Relaxed surfaces of Li3Pd2Ga (I41/amd)

Miller indices refer to the conventional cell with roughly a = 4.0 Å, c = 21.3 Å. A slab's termination, or an adsorbate's site, needn't be the most stable one. Unless it was free, the lattice is the bulk crystal's, which may come from another functional.

A (001) slab (2 Ga, 6 Li and 4 Pd atoms), relaxed in r2SCAN:
12
Lattice="3.9758 0 0 0 3.9758 0 0 0 23.0598" pbc="T T F"
Li 0 0.994 6.819
Pd 1.988 2.982 7.377
Ga 1.988 0.994 8.871
Li 0 2.982 8.884
Pd 0 0.994 10.546
Li 1.988 2.982 10.668
Li 0 2.982 12.391
Pd 1.988 0.994 12.514
Ga 0 0.994 14.189
Li 1.988 2.982 14.176
Pd 0 2.982 15.683
Li 1.988 0.994 16.241

A (001) slab with C added as an adsorbate (1 C, 4 Ga, 12 Li and 8 Pd atoms), relaxed in r2SCAN with the first 16 atoms held:
25
Lattice="3.9758 3.9758 0 -3.9758 3.9758 0 0 0 23.0598" pbc="T T F"
Li 0 0.994 5.569
Li 0 4.97 5.569
Pd -1.988 2.982 6.127
Pd 1.988 2.982 6.127
Li 0 2.982 7.634
Ga -1.988 4.97 7.621
Ga 1.988 4.97 7.621
Li 0 6.958 7.634
Pd 0 0.994 9.296
Pd 0 4.97 9.296
Li -1.988 2.982 9.418
Li 1.988 2.982 9.418
Li 0 2.982 11.141
Li 0 6.958 11.141
Pd -1.988 4.97 11.264
Pd 1.988 4.97 11.264
Ga 0 4.97 12.827
Ga 0 0.994 12.972
Li -1.988 2.982 13.03
Li 1.988 2.982 13.03
Pd 0 3.002 14.562
Pd 0 6.937 14.562
C 0 4.97 14.891
Li -2.104 4.97 15.27
Li 2.104 4.97 15.27

A (001) slab with C added as an adsorbate (1 C, 4 Ga, 12 Li and 8 Pd atoms), relaxed in r2SCAN with the first 16 atoms held:
25
Lattice="3.9758 3.9758 0 -3.9758 3.9758 0 0 0 23.0598" pbc="T T F"
Li 0 0.994 5.569
Li 0 4.97 5.569
Pd -1.988 2.982 6.127
Pd 1.988 2.982 6.127
Li 0 2.982 7.634
Ga -1.988 4.97 7.621
Ga 1.988 4.97 7.621
Li 0 6.958 7.634
Pd 0 0.994 9.296
Pd 0 4.97 9.296
Li -1.988 2.982 9.418
Li 1.988 2.982 9.418
Li 0 2.982 11.141
Li 0 6.958 11.141
Pd -1.988 4.97 11.264
Pd 1.988 4.97 11.264
Li -1.988 2.983 12.84
Ga 0 0.995 12.938
Li 1.988 2.982 12.937
Ga 0 4.97 12.938
Pd -0.159 2.983 14.493
Pd 0.159 6.958 14.493
C -1.988 2.981 15.041
Li 1.988 4.804 15.167
Li -1.988 5.132 15.17

A (001) slab with CH3 added as an adsorbate (1 C, 4 Ga, 3 H, 12 Li and 8 Pd atoms), relaxed in r2SCAN with the first 16 atoms held:
28
Lattice="3.9758 3.9758 0 -3.9758 3.9758 0 0 0 23.0598" pbc="T T F"
Li 0 0.994 5.569
Li 0 4.97 5.569
Pd -1.988 2.982 6.127
Pd 1.988 2.982 6.127
Li 0 2.982 7.634
Ga -1.988 4.97 7.621
Ga 1.988 4.97 7.621
Li 0 6.958 7.634
Pd 0 0.994 9.296
Pd 0 4.97 9.296
Li -1.988 2.982 9.418
Li 1.988 2.982 9.418
Li 0 2.982 11.141
Li 0 6.958 11.141
Pd -1.988 4.97 11.264
Pd 1.988 4.97 11.264
Ga 0 0.99 12.901
Li -2.015 2.974 12.935
Li 2.016 2.971 12.938
Ga -0.001 5.058 12.933
Pd -0.004 3.053 14.359
Pd 0.002 7.005 14.554
Li -2.158 4.872 15.083
Li 2.149 4.886 15.069
C -0.005 0.041 16.497
H 0.587 0.945 16.725
H 2.971 4.273 16.885
H 0.349 7.22 17.185
